Relaxed surfaces of Ba2NiPtO6 (P21/m)

Miller indices refer to the conventional cell with roughly a = 5.2 Å, b = 5.7 Å, c = 9.7 Å, beta = 90.0°. A slab's termination, or an adsorbate's site, needn't be the most stable one. Unless it was free, the lattice is the bulk crystal's, which may come from another functional.

A (011) slab (12 Ba, 6 Ni, 36 O and 6 Pt atoms), relaxed in r2SCAN:
60
Lattice="5.2006 0 0 -0.0066 11.2869 0 0 0 28.9268" pbc="T T F"
Ba 3.972 0.085 8.124
O 3.535 2.926 8.071
Ba 3.954 5.763 8.125
O 4.425 8.565 8.079
O 0.708 1.648 8.825
O 0.706 4.212 8.827
O 1.655 7.274 8.84
O 1.657 9.856 8.83
Pt 2.115 2.929 9.496
Ni 4.722 2.928 9.519
Ni 0.443 8.568 9.508
Pt 3.029 8.567 9.533
O 3.498 1.651 10.245
O 3.501 4.205 10.243
O 4.446 9.845 10.249
O 4.449 7.298 10.258
O 0.726 2.931 10.985
O 1.634 8.569 11.006
Ba 1.285 0.115 11.215
Ba 1.234 5.749 11.222
Ba 3.943 2.954 12.803
Ba 3.965 8.613 12.795
O 4.495 0.138 13.011
O 3.509 5.79 12.999
O 1.707 1.409 13.734
O 0.708 4.531 13.746
O 0.703 7.051 13.732
O 1.695 10.162 13.751
Ni 0.493 0.147 14.466
Pt 3.09 0.145 14.468
Pt 2.117 5.797 14.459
Ni 4.714 5.794 14.461
O 4.499 1.411 15.181
O 3.5 4.532 15.192
O 3.506 7.066 15.176
O 4.497 10.178 15.195
O 1.698 0.152 15.928
O 0.712 5.803 15.916
Ba 1.264 2.988 16.124
Ba 1.236 8.615 16.132
Ba 3.973 0.192 17.705
Ba 3.922 5.826 17.712
O 4.482 3.011 17.942
O 3.567 8.66 17.921
O 1.706 1.736 18.684
O 1.709 4.291 18.682
O 0.755 7.383 18.678
O 0.752 9.93 18.669
Ni 0.485 3.014 19.408
Pt 3.092 3.013 19.431
Pt 2.171 8.661 19.393
Ni 4.757 8.66 19.419
O 4.501 1.73 20.1
O 4.499 4.294 20.101
O 3.544 7.372 20.096
O 3.546 9.954 20.087
Ba 1.253 0.178 20.802
Ba 1.235 5.856 20.803
O 0.775 8.663 20.848
O 1.672 3.015 20.856

A (001) slab (8 Ba, 4 Ni, 24 O and 4 Pt atoms), relaxed in r2SCAN:
40
Lattice="5.2006 0 0 0 5.6929 0 0 0 33.6673" pbc="T T F"
O 1.682 1.423 8.055
Ba 1.292 4.27 8.114
O 4.504 0.14 8.803
O 4.504 2.707 8.803
Ni 0.49 1.423 9.499
Pt 3.098 1.423 9.479
O 1.709 0.151 10.232
O 1.709 2.696 10.232
O 4.49 1.423 10.965
Ba 3.95 4.27 11.161
Ba 1.234 1.423 12.768
O 0.723 4.27 12.939
O 3.523 3.005 13.666
O 3.523 5.534 13.666
Pt 2.133 4.27 14.393
Ni 4.73 4.27 14.397
O 0.725 3.01 15.118
O 0.725 5.53 15.118
O 3.518 4.27 15.855
Ba 3.944 1.423 16.019
Ba 1.276 4.27 17.648
O 1.702 1.423 17.813
O 4.495 0.163 18.549
O 4.495 2.683 18.549
Ni 0.49 1.423 19.27
Pt 3.088 1.423 19.274
O 1.698 0.159 20.001
O 1.698 2.688 20.001
O 4.498 1.423 20.728
Ba 3.987 4.27 20.899
Ba 1.27 1.423 22.506
O 0.73 4.27 22.703
O 3.511 2.997 23.435
O 3.511 5.542 23.435
Pt 2.122 4.27 24.188
Ni 4.73 4.27 24.168
O 0.717 2.986 24.864
O 0.717 5.553 24.864
Ba 3.928 1.423 25.553
O 3.539 4.27 25.612

A (111) slab (12 Ba, 6 Ni, 36 O and 6 Pt atoms), relaxed in r2SCAN:
60
Lattice="7.7107 0 0 3.5031 10.4733 0 0 0 26.5896" pbc="T T F"
O 9.491 7.752 8.166
O 1.272 2.295 8.27
Ni 8.364 6.521 8.368
O 7.558 4.82 8.536
O 6.628 7.164 8.663
O 3.65 1.131 9.186
Ba 6.362 2.458 9.242
O 7.626 0.033 9.353
Pt 1.799 0.858 9.394
Ba 4.116 7.807 9.382
O 4.707 4.975 9.913
Ba 2.216 4.009 9.98
Pt 6.596 5.704 10.054
Ba 8.022 9.207 10.057
O 8.485 6.381 10.232
O 5.349 9.799 10.836
O 0.826 1.648 10.919
Ni 3.565 10.443 11.194
O 6.031 0.641 11.497
O 6.567 4.241 11.452
O 10.465 8.774 11.45
O 5.643 6.596 11.596
Ni 4.833 4.922 11.81
O 3.996 3.237 12.089
O 3.106 5.597 12.17
O 7.624 8.999 12.887
Ba 8.162 6.163 13.038
Pt 9.508 9.721 12.977
Ba 2.651 0.931 13.068
O 3.679 10.446 13.09
Ba 6.446 2.513 13.521
O 1.211 3.471 13.499
Pt 3.092 4.196 13.613
Ba 4.439 7.755 13.551
O 4.977 4.918 13.703
O 9.495 8.32 14.42
O 5.101 0.207 14.501
Ni 7.767 8.995 14.78
O 6.958 7.321 14.993
O 3.067 2.803 15.093
O 2.135 5.143 15.139
O 6.033 9.677 15.138
Ni 1.324 3.474 15.396
O 8.271 1.796 15.67
O 7.251 4.118 15.753
O 4.116 7.536 16.358
Ba 4.578 4.71 16.533
Pt 6.005 8.214 16.536
Ba 10.384 9.909 16.609
O 7.894 8.942 16.676
Pt 7.298 2.586 17.195
O 1.471 3.411 17.237
Ba 8.485 6.111 17.208
Ba 2.735 0.986 17.348
O 5.448 2.313 17.403
O 5.972 6.753 17.926
O 5.042 9.097 18.054
Ni 4.237 7.397 18.222
O 7.825 1.149 18.319
O 3.109 6.165 18.424

A (11-1) slab (12 Ba, 6 Ni, 36 O and 6 Pt atoms), relaxed in r2SCAN:
60
Lattice="7.7107 0 0 -3.512 10.4769 0 0 0 26.7222" pbc="T T F"
O -0.179 6.235 8.209
O 0.768 8.758 8.174
Pt -0.9 7.96 8.514
O 4.876 7.35 8.869
O -1.9 9.733 8.91
O 1.825 3.759 9.128
Ba 2.267 6.739 9.176
O 5.168 2.459 9.395
Ba 0.135 1.407 9.533
Ni 3.559 3.096 9.45
O 3.169 9.4 9.934
Ba -1.567 5.132 10.104
Ni -2.808 8.694 10.167
Ba 0.5 10.396 10.225
O -1.111 7.996 10.454
O 3.609 4.511 10.682
O 2.661 2.094 10.759
Pt 1.751 3.866 11.155
O 4.048 7.674 11.528
O -2.711 10.043 11.531
O -0.109 3.228 11.619
O 0.815 5.592 11.575
Pt 3.139 9.413 11.95
O 5.717 0.682 12.396
O 1.258 8.814 12.421
O -1.741 5.27 12.749
Ba 4.393 2.876 13.018
Ni -0.001 4.576 12.964
O 1.742 3.894 13.197
Ba -1.242 8.13 13.153
O 3.157 0.333 13.525
Ba 2.629 6.573 13.569
Ba 0.506 1.351 13.705
Ni 1.387 10.128 13.758
O 3.127 9.433 13.973
O -0.818 3.545 14.326
O 0.129 5.889 14.302
Pt -1.753 5.291 14.772
O 5.008 0.999 15.103
O 0.572 9.112 15.147
O 4.098 4.661 15.191
O 5.05 7.03 15.194
Pt 3.148 0.361 15.567
O 2.237 2.133 15.963
O -2.223 10.193 16.041
O 2.498 6.707 16.268
Ba 0.886 4.308 16.497
Ni 4.195 6.01 16.555
Ba 2.954 9.572 16.618
O 5.928 5.304 16.788
Ba 4.764 2.82 17.189
Ni 1.34 1.131 17.272
O -0.269 1.768 17.327
Ba -0.88 7.965 17.546
O 3.074 0.468 17.594
O 3.287 4.97 17.813
O 4.222 7.354 17.853
Pt 2.287 6.744 18.208
O 0.619 5.945 18.548
O 1.566 8.469 18.513

A (111) slab (12 Ba, 6 Ni, 36 O and 6 Pt atoms), relaxed in r2SCAN:
60
Lattice="7.7107 0 0 3.5031 10.4733 0 0 0 26.6118" pbc="T T F"
O 9.677 7.378 8.068
O 6.099 9.659 8.281
Ni 8.559 6.162 8.387
O 6.834 6.811 8.552
O 7.741 4.471 8.698
Ba 4.356 7.758 9.155
O 3.486 1.566 9.343
O 11.145 10.35 9.307
Pt 1.896 0.53 9.43
Ba 6.118 2.396 9.514
Ba 8.226 9.063 9.653
O 4.813 4.823 9.981
Pt 6.718 5.544 10.088
O 8.592 6.251 10.247
Ba 2.244 3.819 10.304
O 0.821 1.671 10.851
O 5.165 9.764 10.928
Ni 11.177 10.449 11.155
O 5.915 0.604 11.399
O 10.408 8.753 11.417
O 5.729 6.566 11.53
O 6.654 4.216 11.603
Ni 4.928 4.907 11.881
O 4.138 3.219 12.233
O 3.182 5.562 12.225
O 7.526 8.922 12.842
Pt 9.391 9.696 12.891
Ba 2.601 0.959 13.018
O 0.037 0.009 13.055
Ba 8.171 6.162 13.138
Ba 4.429 7.755 13.474
Ba 6.496 2.485 13.594
O 1.349 3.435 13.557
Pt 3.209 4.221 13.721
O 5.075 4.995 13.77
O 4.959 0.225 14.378
O 9.418 8.356 14.386
Ni 7.673 9.01 14.731
O 5.946 9.701 15.009
O 6.871 7.351 15.082
O 3.183 2.84 15.213
O 2.193 5.164 15.194
Ni 1.423 3.468 15.456
O 7.435 4.154 15.683
O 8.276 1.773 15.76
Ba 10.356 10.098 16.307
O 4.009 7.666 16.364
Pt 5.883 8.373 16.524
O 7.787 9.094 16.631
Ba 4.374 4.854 16.958
Ba 2.979 1.048 17.098
Pt 7.201 2.913 17.182
O 5.611 1.878 17.268
O 1.456 3.568 17.305
Ba 8.245 6.159 17.456
O 4.86 9.447 17.913
O 5.766 7.106 18.06
Ni 4.041 7.755 18.224
O 6.501 4.258 18.331
O 2.923 6.54 18.544

A (10-2) slab (12 Ba, 6 Ni, 36 O and 6 Pt atoms), relaxed in r2SCAN:
60
Lattice="5.6929 0 0 0 14.2585 0 0 0 26.544" pbc="T T F"
O 2.274 7.71 8.105
O 0.535 3.02 8.318
Ni 1.476 9.161 8.39
O 0.165 10.531 8.66
O 2.71 10.544 8.652
Ba 1.581 5.362 9.218
O 4.295 1.212 9.307
O 4.486 5.119 9.284
Pt 4.643 3.082 9.393
Ba 4.361 12.731 9.521
Ba 4.21 8.533 9.909
O 1.502 13.089 9.985
Ba 1.652 1.478 10.096
Pt 1.459 11.072 10.105
O 1.393 9.061 10.241
O 3.124 3.587 10.765
O 5.623 3.753 10.955
Ni 4.305 5.05 11.122
O 3.011 6.393 11.335
O 5.522 6.454 11.417
O 0.196 11.647 11.579
O 2.739 11.616 11.588
Ni 1.485 12.981 11.886
O 0.236 0.11 12.166
O 2.77 0.079 12.217
O 4.232 8.99 12.756
Pt 4.224 6.977 12.869
O 4.227 4.964 13.024
Ba 1.384 9.429 12.976
Ba 4.29 2.328 13.127
Ba 1.403 5.264 13.417
O 1.466 2.628 13.521
Ba 4.309 12.421 13.568
Pt 1.469 0.615 13.675
O 1.46 12.86 13.788
O 2.923 7.513 14.327
O 5.457 7.483 14.378
Ni 4.207 8.87 14.658
O 2.954 10.234 14.956
O 5.497 10.204 14.965
O 0.171 1.139 15.127
O 2.682 1.199 15.209
Ni 1.388 2.542 15.422
O 0.07 3.839 15.589
O 2.569 4.005 15.779
O 4.3 12.79 16.303
Ba 4.041 6.114 16.448
Pt 4.234 10.778 16.439
O 4.191 8.762 16.559
Ba 1.482 13.318 16.635
Ba 1.331 9.12 17.023
Pt 1.05 4.51 17.151
O 1.398 6.38 17.237
Ba 4.111 2.231 17.326
O 1.207 2.473 17.26
O 2.983 11.307 17.892
O 5.528 11.32 17.884
O 5.158 4.572 18.226
Ni 4.217 12.69 18.154
O 3.418 14.141 18.439

A (112) slab (16 Ba, 8 Ni, 48 O and 8 Pt atoms), relaxed in r2SCAN:
80
Lattice="7.7107 0 0 -0.7001 12.4049 0 0 0 27.8421" pbc="T T F"
O 6.421 5.67 8.186
O 6.357 8.904 8.16
Ni 7.041 10.58 8.505
O 0.522 11.82 8.475
Ba 2.105 1.943 8.736
O 4.736 3.222 8.705
Ba 4.012 5.843 8.919
O 5.338 10.972 8.881
Pt 6.675 3.931 9.018
O 0.868 4.243 9.077
O 3.387 8.514 9.555
Ba 0.088 7.042 9.783
Pt 5.259 9.206 9.836
O 6.698 2.106 9.996
O 4.101 0.872 10.233
O -0.532 9.939 10.176
Ni 4.921 2.574 10.434
Ba 2.032 10.796 10.501
O 5.679 4.254 10.673
O 5.235 7.435 10.848
O 3.149 3.094 10.958
O 2.656 6.311 11.142
Ba 5.812 12.215 11.311
Ni 3.49 7.993 11.356
O 1.314 0.679 11.621
O 4.311 9.676 11.579
O 1.753 8.546 11.839
Pt 3.188 1.36 11.961
Ba 0.46 3.413 11.968
O 5.054 2.042 12.275
O -0.161 6.138 12.566
Ba 4.353 4.769 12.937
Pt 1.715 6.813 12.867
O 2.462 12.015 12.983
O 3.599 7.481 13.172
O -0.104 10.877 13.261
Ba 6.094 8.472 13.41
Ni 1.423 0.163 13.453
O 2.236 1.848 13.669
O 7.394 0.726 13.935
O 1.699 5.08 13.907
O 6.857 3.959 14.173
Ni -0.04 5.644 14.389
Ba 2.299 9.739 14.432
O 0.786 7.334 14.581
O 4.793 10.73 14.67
Ba 4.74 1.037 14.905
O 5.931 6.196 14.859
Pt 6.678 11.398 14.976
O 0.843 12.073 15.276
O 4.038 3.765 15.567
Ba 0.923 2.394 15.874
Pt 5.904 4.446 15.881
O 6.639 9.665 16.003
O 0.068 5.127 16.221
O 4.082 8.535 16.263
Ba 2.58 5.996 16.531
Ni 4.903 10.218 16.486
O 5.736 11.9 16.7
O 5.944 2.712 16.884
O 3.158 10.776 16.994
O 3.414 1.553 17.169
Ba 6.361 7.415 17.341
Ni 4.172 3.232 17.408
O 4.992 4.934 17.609
O 1.215 8.272 17.666
O 2.395 3.7 17.846
Pt 3.134 9.005 18.006
Ba 0.594 11.169 18.059
O 5.006 9.698 18.287
O 0.514 1.564 18.765
Pt 2.418 1.875 18.824
Ba 4.381 12.368 18.924
O 3.055 7.239 18.961
O 4.357 2.585 19.137
Ba 6.988 3.863 19.106
Ni 1.352 7.631 19.338
O 0.16 6.391 19.368
O 2.672 0.136 19.656
O 2.035 9.307 19.682

A (11-2) slab (16 Ba, 8 Ni, 48 O and 8 Pt atoms), relaxed in r2SCAN:
80
Lattice="7.7107 0 0 0.6911 12.4109 0 0 0 27.7545" pbc="T T F"
O 1.727 3.841 7.915
O 5.161 2.93 8.433
Ni 3.477 3.402 8.381
Ba 6.022 5.487 8.549
O 5.08 10.873 8.484
O 2.405 11.989 8.925
Ba 0.16 1.798 8.96
Pt 3.424 10.176 9.037
O 3.559 5.062 9.193
O 4.217 8.439 9.207
O 1.467 9.704 9.526
O 0.674 6.37 9.704
Pt 1.676 4.626 9.786
O 2.638 2.814 9.937
Ba 4.043 0.597 10.016
O 7.452 11.947 9.985
Ba 6.592 9.302 10.151
O 7.521 4.136 10.406
Ni 1.484 11.342 10.411
O 5.894 6.399 10.891
O 3.17 10.745 10.889
Ni 7.638 5.814 11.319
Ba 2.612 7.877 11.263
O 0.864 0.604 11.36
O 1.67 5.248 11.734
O 5.757 1.904 11.848
Pt 6.712 0.108 11.918
Ba 4.308 4.187 11.923
O 0.605 10.734 12.002
O 7.764 7.475 12.182
O 5.514 12.057 12.514
O 4.971 8.824 12.707
Pt 5.898 7.045 12.807
O 6.828 5.248 12.943
O 3.191 1.87 13.026
Ba 0.429 2.957 13.014
Ni 4.949 1.276 13.442
O 4.032 6.571 13.413
Ba 2.981 11.616 13.435
O 6.676 0.684 13.859
O 2.426 8.825 13.895
O 5.07 2.938 14.342
Ni 4.152 8.233 14.313
Ba 6.812 10.304 14.32
Ba 0.963 6.552 14.741
O 5.911 7.639 14.729
O 2.274 4.261 14.812
Pt 3.204 2.464 14.948
O 4.131 0.685 15.048
O 4.279 9.863 15.241
O 1.338 2.034 15.572
Ba 4.794 5.323 15.832
Pt 2.389 9.402 15.836
O 1.477 11.186 15.752
O 3.345 7.605 15.906
O 7.432 4.261 16.02
Ni 1.464 3.695 16.435
O 0.527 8.906 16.395
Ba 6.49 1.633 16.492
O 3.207 3.11 16.863
O 6.623 11.175 16.865
O 1.581 5.373 17.348
Ni 0.598 10.578 17.343
Ba 2.51 0.207 17.603
Ba 5.058 8.913 17.738
O 6.464 6.696 17.818
O 2.341 9.973 17.77
Pt 7.426 4.884 17.968
O 0.717 3.14 18.051
O 8.326 12.216 18.229
O 4.885 1.07 18.547
O 5.543 4.447 18.562
Pt 6.369 11.744 18.717
Ba 1.232 7.712 18.794
O 7.388 9.931 18.829
Ba 3.08 4.022 19.205
O 3.941 6.579 19.322
O 4.713 11.047 19.271
Ni 5.625 6.107 19.374
O 7.375 5.668 19.84

A (102) slab (12 Ba, 6 Ni, 36 O and 6 Pt atoms), relaxed in r2SCAN with the first 24 atoms held:
60
Lattice="5.6929 0 0 0 14.2489 0 0 0 26.6427" pbc="T T F"
O 0.16 0.473 11.457
O 2.686 0.473 11.457
O 3.007 5.261 11.628
O 5.533 5.261 11.628
Pt 1.423 13.209 11.875
O 0.164 11.683 12.306
O 2.682 11.683 12.306
O 4.27 3.019 12.743
Ba 1.423 2.532 12.995
Ni 4.27 4.883 12.989
Ba 4.27 9.623 13.002
O 4.27 6.765 13.224
O 1.423 9.425 13.418
Ba 1.423 6.567 13.641
Ba 4.27 13.658 13.648
Ni 1.423 11.307 13.654
O 1.423 13.171 13.899
O 3.011 4.507 14.337
O 5.529 4.507 14.337
Pt 4.27 2.981 14.768
O 0.16 10.929 15.014
O 2.686 10.929 15.014
O 3.007 1.468 15.186
O 5.533 1.468 15.186
O 0.094 4.153 8.167
O 2.753 4.153 8.167
Pt 1.423 2.848 8.403
O 0.164 1.24 8.775
O 2.682 1.24 8.775
O 4.27 6.954 9.158
Ba 1.423 6.079 9.331
O 4.27 10.528 9.433
Ni 4.27 8.785 9.497
Ba 4.27 13.478 9.467
O 1.423 13.191 9.852
Ni 1.423 0.825 10.062
Ba 4.27 3.127 10.061
O 1.423 2.655 10.339
Ba 1.423 10.387 10.273
O 2.963 8.302 10.755
O 5.577 8.302 10.755
Pt 4.27 6.783 11.179
Pt 1.423 9.407 15.463
O 0.116 7.888 15.888
O 2.73 7.888 15.888
O 4.27 13.535 16.304
Ba 4.27 5.803 16.37
Ni 4.27 1.117 16.581
Ba 1.423 13.063 16.582
O 4.27 2.999 16.79
Ni 1.423 7.405 17.145
Ba 1.423 2.712 17.176
O 1.423 5.662 17.21
Ba 4.27 10.111 17.311
O 1.423 9.236 17.485
O 3.011 0.701 17.868
O 5.529 0.701 17.868
Pt 4.27 13.342 18.24
O 2.94 12.037 18.476
O 5.599 12.037 18.476

A (10-1) slab (12 Ba, 6 Ni, 36 O and 6 Pt atoms), relaxed in r2SCAN:
60
Lattice="5.6929 0 0 0 11.0499 0 0 0 29.5681" pbc="T T F"
O 2.897 8.075 8.252
O 5.642 8.075 8.252
Ni 4.27 2.236 8.615
Ba 4.27 5.873 8.766
O 1.423 5.992 9.205
O 2.994 3.302 9.266
O 5.545 3.302 9.266
Pt 1.423 7.931 9.392
Ba 4.27 9.756 9.76
O 1.423 9.937 10.006
O 4.27 1.258 10.226
Pt 4.27 3.22 10.892
Ba 1.423 1.425 10.962
O 0.163 7.951 11.046
O 2.684 7.951 11.046
O 4.27 5.129 11.503
Ni 1.423 9.164 11.718
Ba 1.423 5.486 11.761
O 0.152 10.386 12.447
O 2.695 10.386 12.447
O 3.017 3.168 12.475
O 5.522 3.168 12.475
Ni 4.27 4.376 13.234
Ba 4.27 8.062 13.252
O 1.423 8.441 13.493
O 3.016 5.572 13.969
O 5.523 5.572 13.969
Pt 1.423 10.379 14.017
Ba 4.27 1.13 14.085
O 1.423 1.274 14.603
O 4.27 3.628 14.965
Ba 1.423 3.772 15.483
Pt 4.27 5.572 15.551
O 0.17 10.38 15.599
O 2.676 10.38 15.599
O 4.27 7.511 16.075
Ni 1.423 0.526 16.334
Ba 1.423 7.889 16.316
O 0.171 1.734 17.093
O 2.676 1.734 17.093
O 2.998 5.565 17.121
O 5.541 5.565 17.121
Ba 4.27 10.465 17.807
Ni 4.27 6.787 17.85
O 1.423 10.822 18.065
O 3.009 8 18.522
O 5.53 8 18.522
Ba 4.27 3.477 18.606
Pt 1.423 1.682 18.676
O 1.423 3.643 19.342
O 4.27 6.015 19.562
Ba 1.423 6.195 19.808
Pt 4.27 8.02 20.176
O 0.148 1.6 20.302
O 2.699 1.6 20.302
O 4.27 9.959 20.363
Ba 1.423 10.078 20.802
Ni 1.423 2.666 20.953
O 0.051 7.877 21.316
O 2.796 7.877 21.316

A (100) slab (8 Ba, 4 Ni, 24 O and 4 Pt atoms), relaxed in r2SCAN with the first 16 atoms held:
40
Lattice="5.6929 0 0 0 9.746 0 0 0 25.9736" pbc="T T F"
Ba 1.423 4.063 11.124
Ba 4.27 8.918 11.153
O 0.164 6.59 11.678
O 2.682 6.59 11.678
O 1.423 8.77 11.68
Ni 4.27 2.437 11.908
Ni 1.423 7.316 12.873
O 4.27 0.983 13.101
O 3.011 3.163 13.103
O 5.529 3.163 13.103
Ba 1.423 0.835 13.628
Ba 4.27 5.69 13.657
O 1.423 5.858 14.086
O 0.16 8.051 14.079
O 2.686 8.051 14.079
Pt 4.27 2.435 14.512
O 4.27 0.85 8.303
Ba 1.423 0.656 8.549
O 0.043 3.187 8.45
O 2.804 3.187 8.45
Ba 4.27 5.843 8.742
O 1.423 5.748 9.136
O 0.047 8.104 9.139
O 2.8 8.104 9.139
Pt 4.27 2.457 9.307
Pt 1.423 7.316 10.225
O 3.015 1.697 10.749
O 5.524 1.697 10.749
O 4.27 3.93 10.757
Pt 1.423 7.316 15.474
O 2.952 1.675 15.934
O 5.588 1.675 15.934
O 4.27 3.965 15.924
Ba 1.423 4.06 15.966
Ba 4.27 8.882 16.136
O 0.115 6.551 16.885
O 2.731 6.551 16.885
O 1.423 8.774 16.948
Ni 4.27 2.441 16.994
Ni 1.423 7.269 17.93

A (100) slab (8 Ba, 4 Ni, 24 O and 4 Pt atoms), relaxed in r2SCAN with the first 16 atoms held:
40
Lattice="5.6929 0 0 0 9.746 0 0 0 25.9736" pbc="T T F"
Ba 1.423 4.063 11.124
Ba 4.27 8.918 11.153
O 0.164 6.59 11.678
O 2.682 6.59 11.678
O 1.423 8.77 11.68
Ni 4.27 2.437 11.908
Ni 1.423 7.316 12.873
O 4.27 0.983 13.101
O 3.011 3.163 13.103
O 5.529 3.163 13.103
Ba 1.423 0.835 13.628
Ba 4.27 5.69 13.657
O 1.423 5.858 14.086
O 0.16 8.051 14.079
O 2.686 8.051 14.079
Pt 4.27 2.435 14.512
O 4.27 0.838 8.36
O 2.854 3.265 8.418
O 5.685 3.265 8.418
Ba 1.423 0.698 8.583
Ba 4.27 5.81 8.704
O 1.423 5.756 9.139
O 0.055 8.115 9.138
O 2.792 8.115 9.138
Pt 4.27 2.454 9.318
Pt 1.423 7.321 10.222
O 3.001 1.702 10.75
O 5.539 1.702 10.75
O 4.27 3.923 10.759
Pt 1.423 7.317 15.475
O 2.956 1.673 15.927
O 5.584 1.673 15.927
O 4.27 3.968 15.908
Ba 1.423 4.056 15.964
Ba 4.27 8.89 16.135
O 0.124 6.541 16.889
O 2.722 6.541 16.889
O 1.423 8.778 16.946
Ni 4.27 2.445 16.994
Ni 1.423 7.262 17.932

A (110) slab (12 Ba, 6 Ni, 36 O and 6 Pt atoms), relaxed in r2SCAN with the first 25 atoms held:
60
Lattice="7.7107 0 0 -0.0045 9.746 0 0 0 28.5108" pbc="T T F"
Pt 5.924 2.434 11.91
O 4.054 1.704 12.085
O 3.154 6.591 12.587
Ni 1.418 7.317 12.62
O 7.382 8.051 12.659
O 4.99 3.897 12.932
Ba 0.912 0.835 13.177
Ba 4.678 8.921 13.27
O 0.6 5.858 13.516
O 5.919 1.705 13.789
Ni 4.172 2.439 13.827
O 2.436 3.165 13.861
O 1.536 8.051 14.363
Pt 7.377 7.321 14.537
O 3.369 0.985 14.708
O 5.498 6.592 14.728
Ba 2.991 5.691 15.119
Ba 6.802 4.066 15.169
O 4.295 3.165 15.559
O 6.424 8.773 15.579
Pt 2.416 2.436 15.75
O 0.546 1.706 15.925
O 7.357 6.593 16.426
Ni 5.621 7.319 16.46
O 3.874 8.052 16.499
O 5.728 9.047 8.194
O 6.615 6.771 8.926
Ni 5.073 7.583 8.916
O 3.189 8.25 8.912
Ba 0.421 8.742 9.298
Ba 4.247 0.925 9.409
O 1.631 1.976 9.679
O 4.16 5.999 9.734
Ni 0.006 2.391 10.019
O 5.967 3.103 9.999
O 5.008 8.192 10.616
Pt 3.174 7.4 10.704
O 6.88 0.969 10.853
O 1.318 6.606 10.885
Ba 6.441 5.666 11.191
Ba 2.67 4.16 11.303
O 0.099 3.2 11.688
O 2.179 8.809 11.777
O 1.534 3.929 16.779
Ba 5.095 0.809 17.061
Ba 1.082 9.071 17.067
O 4.797 5.894 17.343
O 2.382 1.701 17.632
Ni 0.658 2.494 17.675
O 6.688 3.294 17.659
O 5.613 7.966 18.196
Pt 3.687 7.232 18.341
O 7.459 1.085 18.484
Ba 7.173 5.773 18.978
O 2.048 7.127 19.111
Ba 3.277 3.682 19.254
O 0.676 3.31 19.368
Pt 6.44 2.601 19.458
O 4.797 1.681 19.594
O 5.627 4.2 20.223
